Relaxed structures: amorphous Hf81Lu19 oxide

A learned potential made each cell by melting and quenching, and DFT then relaxed it at 0 K.

A cell of the glass, with its volume free (Hf27Lu6O63), relaxed in r2SCAN+rVV10:
96
Lattice="10.8894 0 0 0 10.8894 0 0 0 10.8894" pbc="T T T"
O 10.414 8.628 0.029
Hf 1.178 6.99 0.215
Lu 9.659 4.862 0.322
O 4.948 9.081 0.33
O 8.026 1.582 0.383
Hf 3.621 4.576 0.445
O 5.333 0.741 0.535
O 2.264 0.725 0.637
O 10.871 3.039 0.605
O 6.026 4.042 0.626
O 2.086 8.816 0.76
O 10.411 0.398 0.965
O 7.879 9.711 1.137
Hf 8.97 7.963 1.364
O 10.553 6.512 1.453
Hf 4.735 7.362 1.622
Hf 3.81 10.589 1.58
O 2.616 6.555 1.707
O 2.551 3.692 1.999
Hf 8.625 0.643 2.076
Lu 1.13 1.922 2.1
O 8.508 4.334 2.083
O 6.743 6.917 2.087
O 4.606 5.315 2.275
Hf 6.65 4.926 2.394
O 3.917 8.812 2.696
Lu 1.625 8.419 2.94
O 2.098 10.702 2.928
O 9.983 1.877 3.027
O 10.062 8.738 2.967
O 7.297 1.876 3.208
O 4.655 0.407 3.326
Hf 2.758 5.258 3.374
O 1.163 6.463 3.69
O 7.904 10.405 3.68
Hf 8.768 3.195 3.972
O 6.967 4.429 4.383
Hf 6.319 0.484 4.451
O 3.779 6.562 4.494
O 9.556 4.976 4.629
Hf 9.032 9.041 4.637
O 2.432 1.697 4.838
Hf 3.024 10.724 4.789
O 1.725 4.32 4.934
O 2.003 8.957 4.902
O 7.365 8.009 4.996
Hf 0.32 5.772 5.313
O 4.296 4.075 5.64
O 10.113 7.498 5.622
O 9.215 2.354 5.685
O 6.162 1.928 5.818
Lu 8.066 6.145 5.817
O 10.19 10.097 5.834
O 4.853 10.406 5.793
Hf 2.627 3.05 6.266
Hf 3.866 6.088 6.367
Hf 6.155 3.862 6.485
O 5.897 5.982 6.522
Hf 0.789 8.79 6.52
O 7.231 10.491 6.518
O 1.666 6.856 6.655
Lu 6.168 8.479 6.836
O 1.89 10.517 6.764
O 8.021 4.376 7.055
O 10.825 4.958 7.194
O 3.704 1.559 7.439
Hf 9.668 3.261 7.399
Hf 5.626 0.793 7.462
O 1.065 2.472 7.502
O 2.922 4.726 7.646
O 7.984 7.459 7.609
O 4.209 7.703 7.565
Lu 9.079 10.554 7.653
O 5.822 2.943 8.232
O 10.582 8.898 8.197
Hf 2.041 0.802 8.289
O 9.1 1.577 8.334
Hf 1.369 5.707 8.431
O 5.433 9.654 8.67
Hf 9.188 7.726 9.144
O 6.633 0.878 9.188
O 2.01 7.509 9.23
O 0.281 0.572 9.329
Hf 3.843 8.393 9.422
O 8.198 9.524 9.366
O 2.66 10.102 9.414
O 9.402 3.706 9.452
O 10.636 6.27 9.611
Hf 9.778 1.871 10.269
Hf 5.825 2.465 10.313
O 3.924 2.961 10.277
O 1.916 5.151 10.383
Hf 6.576 10.196 10.425
O 4.33 6.638 10.624
O 8.327 6.813 10.755
Hf 0.905 10.229 10.799
